Relaxed structures: amorphous C92Si8 at 3.226 g/cm³

A learned potential made each cell by melting and quenching, and DFT then relaxed it at 0 K.

A cell of the glass, at a fixed density (C92Si8), relaxed in r2SCAN+rVV10:
100
Lattice="8.8128 0 0 0 8.8128 0 0 0 8.8128" pbc="T T T"
C 7.291 5.64 0.056
C 8.768 5.655 0.285
C 6.958 0.472 0.401
C 7.218 7.976 0.697
C 7.488 2.968 0.847
C 0.621 4.691 1.025
C 0.116 3.436 1.055
C 7.565 1.463 1.317
C 0.93 2.34 1.278
C 2.508 6.364 1.347
C 2.37 0.041 1.396
C 0.212 1.197 1.352
C 2.381 2.518 1.412
C 5.042 3.084 1.432
C 6.577 5.284 1.389
Si 4.694 5.689 1.442
C 0.87 0.013 1.646
C 6.469 3.72 1.679
C 1.788 5.108 1.901
C 2.761 7.542 2.008
Si 4.867 1.09 2.051
C 7.638 7.563 2.124
C 2.9 1.25 2.174
C 4.1 4.055 2.228
C 2.58 3.786 2.268
C 0.32 7.809 2.327
C 7.296 6.08 2.547
C 6.742 1.135 2.595
C 6.855 8.482 3.097
C 6.803 3.575 3.197
C 8.456 5.322 3.155
C 4.99 6.762 3.211
C 5.319 8.221 3.161
C 1.103 5.655 3.252
C 8.178 4.033 3.389
C 1.135 7.146 3.449
C 2.723 7.481 3.499
C 2.428 1.109 3.639
C 6.577 2.158 3.716
C 0.364 3.145 3.665
C 4.458 4.084 3.688
C 6.22 6.022 3.654
C 1.813 3.477 3.779
C 3.787 6.456 3.913
C 5.91 4.538 3.985
C 4.609 0.246 4.238
C 0.019 1.96 4.277
C 1.907 4.897 4.344
C 3.123 8.733 4.3
Si 4.752 2.236 4.351
C 3.471 5.083 4.386
C 1.176 1.204 4.514
C 7.504 8.048 4.491
C 2.353 2.281 4.565
C 7.558 1.651 4.712
C 0.364 7.622 4.686
C 6.737 6.768 4.927
C 1.015 0.029 5.408
C 7.366 0.353 5.478
C 6.078 4.328 5.468
C 7.762 5.974 5.598
C 3.329 2.318 5.719
C 0.271 6.492 5.698
C 1.387 5.401 5.81
C 2.554 8.642 5.773
C 3.725 4.962 5.868
C 5.524 6.756 5.886
Si 5.375 0.401 6.061
C 7.321 4.765 6.221
C 5.142 5.284 6.154
Si 6.056 2.584 6.304
C 8.641 0.275 6.439
C 8.36 3.803 6.353
C 3.224 1.06 6.519
C 0.806 4.206 6.483
C 2.713 5.882 6.527
C 3.593 3.552 6.601
C 2.841 7.436 6.671
C 7.826 2.612 7.067
C 8.812 1.536 7.15
C 1.455 3.4 7.389
Si 8.523 7.462 7.353
C 1.213 2.032 7.534
C 4.877 3.367 7.478
C 5.322 4.793 7.612
Si 5.23 7.288 7.686
C 6.819 4.675 7.827
C 2.542 1.382 7.93
C 2.708 3.831 7.886
C 2.945 5.405 7.979
C 2.632 7.732 8.025
C 7.282 3.284 8.221
C 4.418 5.705 8.406
C 6.977 7.041 8.394
Si 5.234 0.699 8.532
C 0.733 6.582 8.524
C 2.598 0.12 8.715
C 2.196 6.489 8.73
C 3.096 2.617 8.802
C 4.608 2.634 8.811

A cell of the glass, at a fixed density (C92Si8), relaxed in r2SCAN+rVV10:
100
Lattice="8.8128 0 0 0 8.8128 0 0 0 8.8128" pbc="T T T"
C 1.689 6.841 0.177
C 3.703 8.164 0.359
C 7.742 8.348 0.437
C 1.41 1.487 0.513
C 6.472 0.297 0.831
C 3.693 1.819 0.84
Si 8.458 2.027 0.76
C 2.771 5.975 0.811
C 4.111 6.755 0.849
C 2.395 2.571 0.88
C 0.035 3.824 0.911
C 3.289 0.302 1.441
C 7.582 5.846 1.409
C 1.191 7.757 1.386
C 1.787 0.368 1.459
C 4.981 3.972 1.492
C 4.58 2.702 1.621
C 7.933 4.53 1.715
C 8.548 8.025 1.686
C 6.495 1.04 2.011
Si 1.469 3.299 2.137
C 8.201 6.698 2.241
C 2.589 5.955 2.345
C 4.151 6.266 2.373
C 7.857 1.508 2.457
C 4.721 4.811 2.732
C 1.648 7.088 2.776
C 8.627 0.28 2.886
C 1.311 0.634 2.946
C 3.542 8.665 2.925
Si 5.247 1.935 3.041
C 7.965 4.171 3.115
C 2.058 4.707 3.05
C 4.428 7.392 3.33
C 0.353 6.424 3.4
C 1.528 2.044 3.511
C 7.933 2.556 3.598
C 2.189 8.347 3.553
C 3.9 1.058 3.721
C 3.216 3.983 3.735
C 0.609 4.866 3.672
C 2.94 2.34 4.013
C 5.586 4.667 3.973
Si 6.118 7.861 4.085
C 7.937 8.535 4.136
C 7.065 4.915 4.193
C 5.541 3.174 4.383
C 0.453 2.407 4.464
C 4.026 6.726 4.635
C 8.474 7.139 4.561
C 7.148 6.342 4.713
C 6.895 2.647 4.773
C 0.368 3.961 4.911
C 4.674 5.446 4.99
C 3.592 4.395 5.141
C 2.551 8.468 5.116
C 3.907 0.704 5.159
C 7.649 3.924 5.295
C 5.346 0.158 5.518
C 7.88 0.514 5.503
C 3.469 2.108 5.518
C 4.525 3.244 5.534
C 3.148 7.204 5.536
C 0.356 1.326 5.658
C 6.62 1.329 5.715
C 0.293 7.384 5.928
C 1.311 8.7 5.958
C 1.022 4.485 6.096
C 6.762 6.194 6.165
C 2.523 4.45 6.268
C 5.371 5.576 6.305
C 7.997 8.23 6.597
C 0.38 5.951 6.702
C 5.298 3.983 6.785
C 5.447 8.119 6.819
C 7.723 4.085 6.863
C 6.772 7.501 6.888
C 0.426 2.081 7.044
C 3.196 6.821 7.018
C 7.75 5.541 7.074
C 6.747 1.888 7.173
Si 2.887 2.679 7.16
C 6.528 3.291 7.175
C 0.306 3.615 7.159
C 4.701 6.73 7.197
C 2.603 5.471 7.385
C 1.472 0.005 7.468
C 1.605 1.394 7.832
C 8.06 1.527 7.83
C 8.469 0.037 7.909
C 1.173 5.755 7.964
C 2.507 7.792 8.1
C 4.056 1.73 8.234
Si 5.115 0.28 8.337
C 0.821 4.232 8.469
Si 4.856 4.55 8.598
C 5.165 6.331 8.619
Si 7.017 6.62 8.579
C 2.233 3.643 8.682
C 3.075 4.834 8.684

A cell of the glass, at a fixed density (C92Si8), relaxed in r2SCAN+rVV10:
100
Lattice="8.8128 0 0 0 8.8128 0 0 0 8.8128" pbc="T T T"
C 0.475 3.376 0.067
C 2.918 0.218 0.21
C 2.506 4.877 0.321
C 5.721 0.093 0.364
C 4.859 6.382 0.74
C 3.752 1.448 0.783
C 6.442 6.26 0.952
C 1.743 7.068 1.275
C 8.666 5.383 1.441
C 8.208 7.951 1.353
C 2.23 8.547 1.426
C 1.03 0.759 1.454
C 0.495 3.149 1.589
C 2.921 2.416 1.798
C 2.289 4.846 1.845
C 0.345 6.842 1.768
C 6.883 7.447 1.819
C 5.854 8.576 1.852
C 7.254 5.314 1.959
C 1.459 2.072 2.058
C 4.186 6.595 2.091
C 8.623 0.28 2.223
C 7.965 2.833 2.22
C 3.256 3.794 2.221
C 0.82 4.488 2.177
C 2.632 6.325 2.199
C 3.868 1.394 2.279
C 6.871 3.836 2.27
C 7.658 1.4 2.454
C 5.608 3.366 2.497
C 3.307 0.007 2.625
C 4.491 4.23 2.587
C 4.614 7.976 2.602
C 6.286 0.899 2.764
C 5.178 1.958 2.914
C 7.362 6.53 3.005
C 4.593 5.598 3.155
C 0.032 6.987 3.306
C 8.364 2.18 3.546
C 1.1 1.92 3.562
C 2.369 6.716 3.653
C 0.044 8.486 3.667
C 2.606 8.394 3.906
Si 0.456 4.518 4.05
C 5.297 7.932 4.048
C 6.324 0.21 4.121
Si 6.05 6.177 4.117
C 3.464 5.826 4.225
C 1.378 0.471 4.25
C 1.022 6.313 4.271
C 4.978 2.17 4.433
C 1.511 3.014 4.519
Si 2.901 4.13 4.631
C 7.736 8.786 4.637
C 5.868 1.263 5.113
C 4.315 3.136 5.09
Si 7.72 1.77 5.203
Si 3.919 8.107 5.204
C 6.426 5.064 5.427
C 3.783 6.35 5.607
C 1.532 1.01 5.689
C 0.957 6.613 5.831
C 1.254 2.482 5.969
Si 7.972 4.412 5.979
C 7.697 8.169 5.951
C 2.043 4.77 6.341
C 5.651 0.734 6.417
Si 5.256 5.721 6.516
C 2.625 6.192 6.48
C 8.664 7.423 6.474
C 8.611 2.601 6.55
C 0.675 5.348 6.596
C 2.199 0.489 6.775
C 3.699 0.089 6.871
Si 4.04 3.029 6.863
C 6.566 8.481 6.928
C 2.208 3.333 7.014
C 4.602 1.306 7.278
C 5.917 7.143 7.517
C 4.785 4.462 7.815
C 2.991 6.619 7.878
C 8.396 7.05 7.903
C 1.852 0.58 8.071
C 8.638 2.176 8.115
C 0.541 5.883 8.052
C 3.671 8.005 8.107
C 7.217 4.815 8.194
C 6.114 3.946 8.331
C 6.988 6.342 8.265
C 7.03 0.286 8.365
C 7.262 1.769 8.425
C 1.849 3.687 8.377
C 6.16 2.508 8.631
C 3.923 5.439 8.64
C 5.007 7.651 8.616
C 0.575 0.79 8.706
C 1.83 6.242 8.747
C 8.32 8.379 8.738
C 5.003 1.453 8.754
C 8.603 4.802 8.809

A cell of the glass, at a fixed density (C92Si8), relaxed in r2SCAN+rVV10:
100
Lattice="8.8128 0 0 0 8.8128 0 0 0 8.8128" pbc="T T T"
C 7.679 8.665 0.011
C 3.477 1.28 0.12
C 6.396 3.533 0.249
C 0.102 5.883 0.248
C 4.936 3.173 0.313
C 4.871 1.694 0.387
C 5.085 5.658 0.361
C 8.266 1.158 0.462
C 2.483 6.301 0.495
C 5.469 7.011 0.705
C 3.076 7.645 1.018
Si 1.028 0.475 1.212
C 2.646 3.826 1.233
C 8.61 3.804 1.175
C 7.638 7.882 1.269
C 6.733 6.921 1.418
C 4.163 3.731 1.526
C 0.409 5.129 1.484
C 7.116 3.54 1.559
C 2.044 5.216 1.556
C 4.873 5.014 1.731
C 4.399 7.416 1.708
C 5.351 1.195 1.78
Si 7.264 1.711 2.034
C 2.294 8.232 2.096
Si 1.784 2.39 2.231
C 8.649 8.138 2.212
C 6.244 4.627 2.367
C 4.635 8.749 2.428
C 6.971 5.929 2.5
C 4.15 6.087 2.588
C 8.487 5.692 2.727
C 2.625 5.766 2.839
Si 4.686 2.565 2.958
C 3.218 0.17 3.058
C 0.38 6.978 3.067
C 1.924 7.121 3.089
C 3.079 1.662 3.462
C 6.275 6.664 3.582
C 5.966 4.092 3.797
C 8.538 4.699 3.826
C 8.426 7.926 3.837
Si 5.634 0.202 3.88
Si 0.111 1.718 3.86
C 4.796 6.266 3.938
C 2.372 4.816 4.01
C 2.743 7.916 4.14
C 6.986 7.698 4.165
C 7.391 4.095 4.377
C 1.079 4.468 4.352
C 0.361 0.052 4.704
C 4.969 4.997 4.749
C 2.954 1.839 4.938
C 3.884 7.17 4.856
C 3.476 4.365 5.073
C 1.826 8.433 5.237
Si 6.239 1.742 5.392
C 4.85 8.234 5.362
C 3.48 2.925 5.529
C 7.549 3.253 5.575
C 0.903 3.793 5.589
C 6.379 7.812 5.596
C 0.088 2.62 5.65
C 2.629 0.736 5.92
Si 7.969 0.267 6.138
C 5.681 5.443 6.062
C 3.011 6.485 6.153
C 1.737 7.297 6.213
C 6.485 6.542 6.303
C 4.155 0.222 6.434
C 2.821 4.968 6.373
C 4.959 1.461 6.738
C 6.764 3.389 6.727
C 1.451 4.355 6.656
C 0.272 1.703 6.861
C 3.973 2.589 6.902
C 5.813 4.428 7.092
C 1.779 1.237 7.202
C 7.511 6.634 7.319
C 3.757 6.805 7.338
C 1.041 7.594 7.549
C 8.335 7.871 7.478
C 4.573 3.701 7.654
C 3.419 4.566 7.744
C 4.131 8.13 7.663
C 2.848 2.149 7.914
C 6.883 2.552 7.941
C 5.832 1.393 7.973
C 1.223 3.929 7.983
C 1.707 0.04 8.182
C 8.338 2.163 8.158
C 6.338 0.078 8.298
C 7.626 5.746 8.338
C 3.707 5.82 8.424
C 5.417 7.966 8.401
C 2.489 3.663 8.541
C 6.331 4.915 8.455
C 1.189 6.539 8.572
C 0.154 3.359 8.722
C 3.103 8.67 8.695

A cell of the glass, at a fixed density (C92Si8), relaxed in r2SCAN+rVV10:
100
Lattice="8.8128 0 0 0 8.8128 0 0 0 8.8128" pbc="T T T"
C 4.354 3.092 0.506
C 6.764 4.273 0.611
C 3.667 6.779 0.565
C 8.581 6.978 0.606
C 1.068 7.426 0.567
C 7.97 3.431 0.75
C 0.971 1.501 0.827
C 7.433 2.035 0.915
C 2.273 0.993 0.96
C 2.024 4.671 1.106
C 5.595 3.32 1.344
C 4.632 6.08 1.303
C 5.971 6.589 1.318
C 5.585 0.668 1.544
C 8.583 1.228 1.451
C 3.266 3.941 1.533
C 6.943 5.468 1.48
C 8.347 5.961 1.58
Si 2.146 6.444 1.589
C 6.257 2.074 1.845
Si 0.421 4.225 1.923
C 2.925 0.506 2.081
C 4.233 4.988 2.097
C 4.334 0.279 2.311
C 6.619 8.658 2.28
C 8.589 0.598 2.633
C 5.337 4.153 2.606
C 6.391 7.328 2.617
C 6.624 4.805 2.741
C 2.841 3.159 2.825
C 1.426 3.085 2.977
C 2.217 0 3.233
C 7.294 0.62 3.341
C 6.658 1.98 3.293
C 7.753 4.431 3.412
Si 7.895 6.333 3.384
C 0.83 0.106 3.482
C 4.424 8.329 3.471
Si 3.155 5.835 3.626
C 3.637 2.967 3.93
C 4.952 3.596 3.947
C 5.553 7.449 3.885
C 3.116 8.069 4.025
C 0.921 2.66 4.13
Si 7.945 2.887 4.303
C 5.906 2.575 4.425
C 4.796 6.278 4.503
C 7.631 0.192 4.798
C 0.343 8.754 4.758
C 5.115 4.823 4.904
C 7.457 6.564 5.207
C 6.613 7.837 5.172
C 3.223 2.37 5.277
C 1.708 2.517 5.329
Si 6.907 4.751 5.41
C 2.615 5.07 5.351
C 7.498 1.516 5.529
C 3.038 7.534 5.491
C 3.687 1.02 5.722
C 6.006 1.83 5.772
C 4.464 7.019 5.834
C 4.993 0.719 5.869
C 1.628 3.961 5.886
C 2.099 6.379 5.892
C 1.165 0.168 6.033
C 4.089 4.723 6.026
C 0.193 4.416 6.106
Si 0.215 6.367 6.112
C 2.699 8.78 6.217
C 5.451 8.16 6.255
C 1.067 1.637 6.4
C 3.735 3.406 6.64
C 8.409 1.901 6.657
C 4.548 5.905 6.917
C 8.285 3.419 7.034
C 6.82 3.802 7.014
C 0.511 8.028 7.052
C 6.012 2.583 7.222
C 2.393 3.539 7.196
C 2.155 6.371 7.442
C 7.775 0.967 7.629
C 1.933 2.152 7.642
C 4.63 2.859 7.704
C 8.127 8.509 7.717
C 5.838 5.888 7.781
C 2.8 8.62 7.782
C 3.541 6.385 7.891
C 1.595 7.7 8.026
C 6.47 4.736 8.057
C 5.313 8.21 8.051
Si 1.523 4.765 8.223
C 6.672 1.58 8.328
C 3.921 7.778 8.291
C 2.875 1.183 8.422
C 0.068 3.495 8.399
C 4.253 1.736 8.59
C 0.951 2.392 8.624
C 7.589 7.546 8.631
C 6.181 7.13 8.672
C 5.462 0.758 8.794
